Relaxed structures: I41/a SrAu2O4(100) on R-3m LiRhO2(0001)

1 cell of SrAu2O4(100) on 8 of LiRhO2(0001), with [010] along [2-1-10]; the film is strained by +3.0% and −1.7% in the plane and −0.6% along its normal. The learned potential PET-MAD placed the film on the substrate, for up to three pairs of terminations. DFT then relaxed up to 6 Å on each side of the interface, with the rest of the substrate held and the rest of the film rigid, and the same atoms of each slab alone.

The interface (24 Au, 32 Li, 112 O, 32 Rh and 12 Sr atoms), relaxed in r2SCAN+rVV10:
212
Lattice="3.0343 5.2556 0 -9.1029 5.2556 0 0 0 51.2" pbc="T T F"
Li -6.068 3.55 6.833
Li -3.034 3.55 6.833
Li 0 3.55 6.833
Li -6.068 8.806 6.833
O -4.553 2.678 7.606
O -1.518 2.678 7.606
O 1.516 2.678 7.606
O -4.553 7.934 7.606
O -6.07 5.221 7.676
O -3.035 5.221 7.676
O -0.001 5.221 7.676
O -6.07 10.477 7.676
Rh -0.002 1.746 8.695
Rh -6.07 7.002 8.695
Rh -3.036 7.002 8.695
Rh -0.001 7.002 8.695
Rh -7.587 4.392 8.767
Rh -4.553 4.392 8.767
Rh -1.519 4.392 8.767
Rh 1.515 4.392 8.767
O -1.52 0.913 9.8
O -3.035 3.472 9.832
O -0.001 3.472 9.832
O -7.589 6.169 9.8
O -4.554 6.169 9.8
O -1.52 6.169 9.8
O -6.07 8.728 9.832
O -3.035 8.728 9.832
Li -4.548 2.633 11.044
Li -1.514 2.633 11.044
Li 1.521 2.633 11.044
Li -4.548 7.888 11.044
Li -9.098 5.253 11.062
Li -6.063 5.253 11.062
Li -3.029 5.253 11.062
Li 0.005 5.253 11.062
O -3.034 1.752 12.28
O 0 1.752 12.28
O -7.586 4.38 12.28
O -4.551 4.38 12.28
O -1.517 4.38 12.28
O 1.517 4.38 12.28
O -6.069 7.008 12.28
O -3.034 7.008 12.28
Rh -1.517 0.876 13.365
Rh -6.069 3.504 13.365
Rh -3.034 3.504 13.365
Rh 0 3.504 13.365
Rh -7.586 6.132 13.365
Rh -4.551 6.131 13.365
Rh -1.517 6.131 13.365
Rh -6.069 8.759 13.365
O 0 0 14.45
O -4.552 2.628 14.45
O -1.517 2.628 14.45
O 1.517 2.628 14.45
O -6.069 5.256 14.45
O -3.034 5.256 14.45
O 0 5.256 14.45
O -4.551 7.883 14.45
Li -3.034 1.752 15.694
Li 0 1.752 15.694
Li -7.586 4.38 15.694
Li -4.551 4.38 15.694
Li -1.517 4.38 15.694
Li 1.517 4.38 15.694
Li -6.069 7.008 15.694
Li -3.034 7.008 15.694
O -1.517 0.876 16.937
O -6.069 3.504 16.937
O -3.034 3.504 16.937
O 0 3.504 16.937
O -7.586 6.132 16.937
O -4.551 6.131 16.937
O -1.517 6.131 16.937
O -6.069 8.759 16.937
Rh 0 0 18.022
Rh -4.552 2.628 18.022
Rh -1.517 2.628 18.022
Rh 1.517 2.628 18.022
Rh -6.069 5.256 18.022
Rh -3.034 5.256 18.022
Rh 0 5.256 18.022
Rh -4.551 7.883 18.022
O -3.034 1.752 19.107
O 0 1.752 19.107
O -7.586 4.38 19.107
O -4.551 4.38 19.107
O -1.517 4.38 19.107
O 1.517 4.38 19.107
O -6.069 7.008 19.107
O -3.034 7.008 19.107
Li -4.546 6.134 20.339
Li -1.518 0.882 20.387
Li -6.088 3.525 20.351
Li -3.025 3.495 20.354
Li 0.029 3.506 20.377
Li -7.585 6.119 20.372
Li -1.491 6.133 20.354
Li -6.061 8.771 20.373
O -4.497 2.626 21.578
O -1.502 2.604 21.617
O 1.509 2.668 21.616
O -3.025 5.24 21.553
O -9.079 5.266 21.647
O -6.095 5.255 21.597
O 0.047 5.264 21.639
O -4.543 7.918 21.577
Rh -3.015 7.004 22.618
Rh -3.021 1.765 22.727
Rh 0.014 1.765 22.715
Rh -7.574 4.373 22.723
Rh -4.538 4.392 22.652
Rh -1.512 4.376 22.668
Rh -6.048 7.019 22.672
Rh 1.544 4.392 22.75
O -1.553 6.117 23.637
O 0.016 3.541 23.742
O -3.049 3.551 23.671
O -7.539 6.141 23.668
O -4.519 6.161 23.673
O -2.995 8.723 23.684
O -1.48 0.909 23.801
O -6.062 8.722 23.782
Li -7.649 7.734 24.731
Li -4.434 3.273 25.133
Li -3.775 7.465 25.096
Li -0.986 5.27 25.245
Au -1.358 1.992 25.837
O -0.35 7.043 25.797
O 0.633 1.909 26.23
O -2.812 8.242 26.482
O -1.318 3.89 26.62
Au -3.017 4.608 27.431
Sr -7.112 5.253 27.409
Au -1.454 7.16 27.478
Sr 0.986 3.888 27.668
O -4.709 5.379 28.231
O -0.035 6.06 28.429
O -0.35 0.213 28.733
O -6.545 7.333 28.73
Au -4.531 7.247 28.903
Au -1.489 1.88 29.015
O -2.544 7.117 29.162
O -2.597 3.491 29.342
O -4.366 9.147 29.542
O 0.065 2.985 29.677
Sr -4.882 3.933 30.465
Sr -1.149 5.232 30.538
Au -7.535 7.19 30.504
Au -6.01 9.823 30.489
O 1.435 5.284 31.407
O -6.072 6.124 31.39
O -3.469 2.061 31.828
O -3.394 5.512 31.826
Au -1.459 1.944 32.026
Au -4.494 7.197 32.028
O 0.55 1.824 32.229
O -5.595 8.88 32.227
O -1.318 3.853 32.652
O -2.909 8.276 32.654
Sr 1.192 3.914 33.56
Au -2.976 4.569 33.561
Sr -7.147 5.226 33.562
Au -1.459 7.199 33.562
O -4.634 5.29 34.465
O -0.01 6.12 34.47
O -0.36 0.257 34.894
O -6.503 7.317 34.896
Au -1.46 1.941 35.097
Au -4.494 7.2 35.094
O -2.561 3.624 35.296
O -2.484 7.079 35.298
O 0.125 3.021 35.723
O -4.352 9.109 35.721
Sr -4.877 3.914 36.628
Sr -1.078 5.226 36.631
Au -7.527 7.199 36.631
Au -6.011 9.824 36.629
O 1.434 5.29 37.534
O -6.079 6.12 37.538
O -3.469 2.061 37.965
O -3.394 5.512 37.962
Au -1.459 1.944 38.163
Au -4.494 7.197 38.165
O 0.55 1.824 38.366
O -5.595 8.88 38.364
O -1.318 3.853 38.789
O -2.909 8.276 38.791
Sr 1.174 3.93 39.717
Au -2.965 4.578 39.707
Sr -7.165 5.245 39.679
Au -1.454 7.207 39.706
O -4.605 5.359 40.579
O -0.062 6.086 40.626
O -0.355 0.278 41.003
O -6.426 7.39 40.954
Au -4.425 7.281 41.202
Au -1.511 1.903 41.255
O -2.587 3.62 41.46
O -2.424 7.172 41.463
O -4.273 9.174 41.847
O 0.04 2.981 41.864
Sr -4.914 4.155 42.705
Au -7.565 7.199 42.696
Au -6.004 9.828 42.746
Sr -1 5.14 42.798
O 1.362 5.185 43.399
O -6.21 6.139 43.68
O -3.292 5.607 43.952
Au -4.541 7.105 44.148
O -5.476 8.815 44.377

The strained slab of I41/a SrAu2O4(100) alone (24 Au, 48 O and 12 Sr atoms), relaxed in r2SCAN+rVV10:
84
Lattice="3.0343 5.2556 0 -9.1029 5.2556 0 0 0 32" pbc="T T F"
O -3.342 1.995 6.715
Au -1.382 2.077 6.978
O 0.541 1.723 7.185
O -1.335 3.991 7.469
O -2.798 8.432 7.686
Sr -7.015 5.252 8.322
Au -1.433 7.234 8.343
Sr 1.032 3.844 8.425
Au -2.942 4.646 8.421
O -4.606 5.393 9.248
O -0.009 6.046 9.251
O -6.484 7.358 9.645
O 2.655 5.444 9.657
Au -1.473 1.869 9.893
Au -4.462 7.276 9.854
O -2.469 7.109 10.086
O -2.561 3.543 10.169
O 0.102 2.983 10.518
O -4.334 9.184 10.465
Sr -4.873 3.945 11.392
Sr -1.08 5.256 11.424
Au -7.505 7.208 11.397
Au -5.993 9.834 11.403
O 1.457 5.303 12.319
O -6.046 6.151 12.306
O -3.436 2.081 12.733
O -3.361 5.532 12.731
Au -1.427 1.964 12.931
Au -4.461 7.216 12.934
O 0.583 1.843 13.135
O -5.562 8.899 13.133
O -1.285 3.873 13.558
O -2.876 8.296 13.56
Sr 1.225 3.933 14.465
Au -2.944 4.588 14.466
Sr -7.114 5.245 14.468
Au -1.426 7.218 14.468
O -4.602 5.31 15.371
O 0.023 6.139 15.376
O -0.327 0.276 15.8
O -6.471 7.336 15.802
Au -1.427 1.96 16.002
Au -4.461 7.22 16
O -2.528 3.644 16.201
O -2.451 7.099 16.203
O 0.158 3.04 16.628
O -4.319 9.128 16.627
Sr -4.844 3.933 17.534
Sr -1.045 5.245 17.536
Au -7.494 7.218 17.537
Au -5.978 9.844 17.535
O 1.467 5.31 18.44
O -6.046 6.139 18.444
O -3.436 2.081 18.87
O -3.361 5.532 18.868
Au -1.427 1.964 19.068
Au -4.461 7.216 19.071
O 0.583 1.843 19.272
O -5.562 8.899 19.27
O -1.285 3.873 19.695
O -2.876 8.296 19.697
Sr 1.206 3.949 20.623
Au -2.932 4.598 20.612
Sr -7.132 5.265 20.585
Au -1.421 7.227 20.612
O -4.573 5.378 21.485
O -0.029 6.105 21.532
O -0.322 0.297 21.909
O -6.393 7.41 21.86
Au -4.392 7.301 22.108
Au -1.478 1.922 22.161
O -2.554 3.64 22.366
O -2.391 7.191 22.369
O 0.073 3 22.77
O -4.241 9.194 22.753
Sr -4.881 4.175 23.61
Au -7.532 7.219 23.602
Sr -0.968 5.16 23.703
Au -5.971 9.848 23.651
O 1.395 5.205 24.304
O -6.178 6.159 24.586
O -3.26 5.627 24.858
Au -4.509 7.125 25.053
O -5.443 8.835 25.282
